Relaxed structures from a DFT study of an interstitial N2 molecule in amorphous In-Zn oxide (In:Zn = 1:1)

They can include metastable forms and reference structures, such as a clean host or a free molecule. Learned potentials proposed many of the starting structures, and made any amorphous part.

A periodic cell (In36N2O90Zn36), relaxed in r2SCAN:
164
Lattice="12.8149 0 0 0 12.8149 0 0 0 12.8149" pbc="T T T"
N 0.311 8.887 0.171
O 11.142 11.954 0.34
O 1.16 11.675 0.463
O 3.036 9.319 0.586
In 5.22 12.649 0.585
In 9.671 10.473 0.681
O 6.455 1.55 0.764
N 12.613 8.289 0.94
Zn 4.893 8.979 0.876
O 8.877 3.717 1.088
Zn 7.568 5.125 1.235
Zn 11.781 1.961 1.333
In 4.602 5.526 1.312
O 0.961 6.17 1.302
O 5.624 10.745 1.277
O 3.846 3.49 1.47
O 11.598 3.88 1.472
O 8.198 6.925 1.461
In 10.278 7.19 1.586
Zn 12.605 12.336 1.626
In 8.337 0.892 1.659
O 5.494 7.455 1.835
Zn 2.191 10.539 1.796
O 8.618 11.71 2.038
In 2.302 2.028 2.113
O 10.478 9.146 2.117
O 4.117 0.871 2.308
O 0.384 1.207 2.385
O 10.182 1.455 2.478
In 5.529 2.531 2.473
O 6.185 4.588 2.48
Zn 6.942 10.962 2.662
In 12.737 4.956 2.834
Zn 1.691 7.256 2.752
In 9.874 3.58 2.934
Zn 7.214 7.833 2.861
O 3.406 6.19 3.014
O 1.134 9.073 3.034
O 10.743 5.92 3.1
O 12.038 11.472 3.195
O 1.523 3.552 3.331
O 7.236 1.604 3.374
Zn 12.006 9.528 3.385
O 2.528 11.519 3.45
Zn 4.643 7.494 3.678
Zn 10.509 12.703 3.693
O 7.494 9.477 3.789
Zn 4.065 12.641 4.029
O 11.566 3.517 4.144
O 5.941 11.827 4.245
Zn 0.168 2.196 4.345
O 0.894 6.13 4.298
O 8.548 4.464 4.381
In 2.808 4.743 4.425
Zn 2.384 9.729 4.425
O 4.663 3.62 4.53
In 6.421 4.868 4.506
O 6.396 6.968 4.471
O 4.138 9.06 4.529
In 0.694 12.171 4.572
Zn 9.791 6.114 4.728
O 1.74 1.142 4.818
O 11.8 0.604 5.041
O 11.194 9.688 5.143
In 9.16 9.865 5.146
O 9.171 12.202 5.072
In 7.307 0.455 5.159
In 5.779 10.008 5.354
O 9.206 7.67 5.68
O 4.36 0.815 5.777
O 1.216 10.511 5.783
Zn 5.082 2.604 6.139
Zn 11.307 3.597 6.055
O 7.11 2.325 6.207
O 2.822 5.667 6.299
O 0.327 3.862 6.427
O 10.261 5.215 6.448
In 0.634 5.95 6.397
Zn 2.497 1.063 6.537
In 8.519 3.877 6.511
In 7.218 7.371 6.462
O 7.536 9.732 6.502
O 6.739 5.197 6.555
Zn 12.461 9.554 6.577
In 10.64 0.262 6.744
O 10.118 2.337 7.002
O 4.619 10.646 7.013
O 12.376 7.606 7.139
Zn 2.635 10.499 7.22
O 6.945 12.698 7.22
Zn 3.693 7.219 7.277
O 5.442 8.003 7.316
Zn 4.935 12.498 7.267
In 10.345 7.047 7.568
O 2.462 8.642 7.75
O 9.862 11.397 7.71
O 12.454 0.643 7.792
Zn 0.304 2.452 7.79
O 2.292 2.684 7.834
O 2.495 12.382 7.828
Zn 7.936 11.182 7.851
O 5.132 3.042 8.044
Zn 2.623 4.623 8.103
Zn 5.625 4.97 8.159
O 8.264 6.856 8.205
In 6.921 1.8 8.436
O 12.738 10.178 8.435
O 1.057 5.784 8.548
Zn 5.365 9.536 8.469
O 8.272 3.691 8.578
O 3.965 5.883 8.763
O 5.035 0.527 9.032
In 0.998 8.003 9.017
O 10.166 8.656 9.006
In 0.764 12.204 9.021
In 10.008 2.614 9.226
O 8.787 0.916 9.326
In 3.519 1.886 9.283
O 7.225 10.009 9.341
In 10.849 10.573 9.316
O 12.058 3.093 9.387
O 10.62 5.906 9.435
Zn 8.222 8.404 9.361
Zn 12.379 5.119 9.57
In 8.42 5.426 9.829
O 6.259 5.478 9.976
O 4.644 10.174 10.192
O 1.671 1.02 10.277
Zn 4.78 12.132 10.407
O 11.674 12.252 10.381
O 6.674 2.247 10.602
O 1.404 10.852 10.617
O 3.728 3.369 10.664
In 4.506 6.659 10.684
O 0.002 7.427 10.735
Zn 5.577 3.86 10.848
O 2.644 7.767 10.768
Zn 7.734 0.443 10.861
In 10.716 7.613 10.881
O 9.392 3.842 11.047
O 8.556 7.231 10.959
In 0.513 2.553 11.114
In 2.969 9.786 11.395
In 6.552 10.041 11.37
O 0.228 4.622 11.459
O 10.838 9.712 11.502
O 6.44 12.101 11.57
Zn 10.633 0.478 11.727
In 12.538 10.926 11.849
O 5.682 8.097 11.866
O 3.742 12.179 12.035
Zn 2.06 0.217 12.111
In 1.387 6.365 12.059
O 11.603 2.111 12.192
In 7.799 2.915 12.246
O 3.456 5.628 12.329
O 8.884 1.004 12.372
In 10.96 4.32 12.376
Zn 3.22 3.511 12.453
Zn 7.52 7.598 12.539
O 6.34 4.546 12.603
O 10.795 6.389 12.613
O 8.057 9.508 12.677
O 1.856 2.097 12.81

A periodic cell (In36N2O90Zn36), relaxed in HSE06:
164
Lattice="12.8149 0 0 0 12.8149 0 0 0 12.8149" pbc="T T T"
N 0.316 8.886 0.156
O 11.13 11.927 0.337
O 3.052 9.359 0.545
O 1.139 11.691 0.451
In 5.241 12.634 0.581
In 9.64 10.5 0.724
O 6.447 1.519 0.766
N 12.613 8.286 0.906
Zn 4.9 8.994 0.866
O 8.736 3.566 1.222
Zn 11.743 1.996 1.34
Zn 7.543 5.083 1.26
O 0.965 6.143 1.287
O 5.633 10.754 1.297
In 4.553 5.542 1.36
O 8.187 6.892 1.447
O 3.843 3.501 1.474
O 11.527 3.918 1.455
In 10.257 7.174 1.574
Zn 12.593 12.345 1.627
In 8.333 0.951 1.678
O 5.463 7.459 1.842
Zn 2.188 10.555 1.766
O 8.59 11.755 2.032
In 2.296 2.04 2.097
O 10.482 9.13 2.074
O 4.099 0.896 2.315
O 0.372 1.234 2.352
In 5.53 2.527 2.438
O 10.184 1.449 2.511
O 6.13 4.593 2.492
Zn 6.939 10.982 2.694
In 12.722 4.941 2.822
Zn 1.656 7.237 2.757
Zn 7.197 7.818 2.85
In 9.862 3.574 2.958
O 3.387 6.203 3.049
O 1.123 9.063 3.012
O 10.736 5.936 3.099
O 12.044 11.48 3.201
O 1.524 3.553 3.324
O 7.187 1.587 3.389
Zn 11.991 9.536 3.376
O 2.521 11.518 3.437
Zn 4.648 7.496 3.702
Zn 10.503 12.7 3.725
O 7.51 9.465 3.771
Zn 4.057 12.658 4.024
O 11.569 3.511 4.127
Zn 0.153 2.16 4.31
O 0.862 6.105 4.291
O 5.934 11.822 4.279
O 8.536 4.452 4.393
In 2.798 4.739 4.428
Zn 2.381 9.728 4.386
In 6.416 4.857 4.511
O 6.401 6.948 4.47
O 4.14 9.066 4.542
O 4.65 3.656 4.574
In 0.695 12.151 4.581
Zn 9.778 6.109 4.727
O 1.717 1.117 4.823
O 11.802 0.577 5.068
O 11.165 9.678 5.133
In 9.141 9.847 5.134
O 9.154 12.199 5.091
In 7.304 0.452 5.173
In 5.763 10.012 5.374
O 9.19 7.662 5.686
O 4.346 0.824 5.788
O 1.212 10.487 5.763
Zn 11.298 3.601 6.04
Zn 5.096 2.598 6.147
O 7.127 2.317 6.227
O 2.798 5.68 6.286
O 10.246 5.211 6.444
In 0.627 5.942 6.384
Zn 2.487 1.062 6.541
O 0.301 3.875 6.456
In 8.512 3.88 6.527
In 7.214 7.356 6.461
O 7.53 9.741 6.483
O 6.746 5.192 6.553
Zn 12.452 9.542 6.562
In 10.651 0.274 6.771
O 10.12 2.342 7.008
O 4.61 10.651 7.022
O 12.369 7.586 7.124
Zn 2.619 10.489 7.218
O 6.935 12.705 7.233
Zn 3.694 7.224 7.29
O 5.448 8.011 7.29
Zn 4.924 12.505 7.275
In 10.338 7.035 7.561
O 12.454 0.656 7.814
Zn 0.307 2.463 7.813
O 2.301 2.692 7.842
O 2.461 8.638 7.782
Zn 7.949 11.187 7.834
O 9.872 11.431 7.75
O 2.465 12.368 7.815
O 5.157 3.038 8.058
Zn 2.629 4.641 8.087
Zn 5.644 4.964 8.173
O 8.266 6.849 8.2
In 6.929 1.792 8.444
O 12.745 10.181 8.421
O 1.061 5.79 8.531
Zn 5.376 9.542 8.46
O 8.294 3.714 8.594
O 3.983 5.886 8.767
O 5.009 0.532 9.041
In 0.982 7.979 8.994
O 10.186 8.65 8.973
In 0.765 12.211 9.025
In 10.008 2.63 9.223
O 8.795 0.947 9.335
In 3.531 1.912 9.287
Zn 8.254 8.406 9.345
O 7.228 9.994 9.326
In 10.875 10.563 9.312
O 12.047 3.099 9.412
O 10.632 5.912 9.431
Zn 12.391 5.121 9.553
In 8.431 5.44 9.837
O 6.27 5.486 9.989
O 4.648 10.165 10.199
O 1.679 1.035 10.27
Zn 4.789 12.126 10.416
O 11.69 12.257 10.383
O 6.707 2.242 10.599
O 1.414 10.863 10.622
O 3.756 3.373 10.67
In 4.524 6.646 10.696
O 0.023 7.397 10.718
O 2.662 7.735 10.786
Zn 7.741 0.452 10.88
Zn 5.609 3.847 10.855
O 8.586 7.238 10.946
In 10.739 7.621 10.859
In 0.518 2.535 11.114
O 9.423 3.873 11.079
In 6.572 10.031 11.346
O 0.266 4.613 11.448
O 10.89 9.709 11.427
In 2.963 9.757 11.355
O 6.457 12.074 11.558
Zn 10.645 0.48 11.742
In 12.539 10.941 11.837
O 5.705 8.102 11.856
O 3.766 12.238 12.043
Zn 2.07 0.221 12.106
In 1.413 6.359 12.056
O 11.62 2.121 12.194
In 7.841 2.916 12.233
In 11.047 4.357 12.32
O 3.484 5.633 12.347
O 8.895 1.011 12.384
Zn 3.234 3.511 12.452
Zn 7.546 7.605 12.524
O 6.401 4.507 12.583
O 10.798 6.405 12.599
O 8.091 9.521 12.644
O 1.862 2.109 12.802
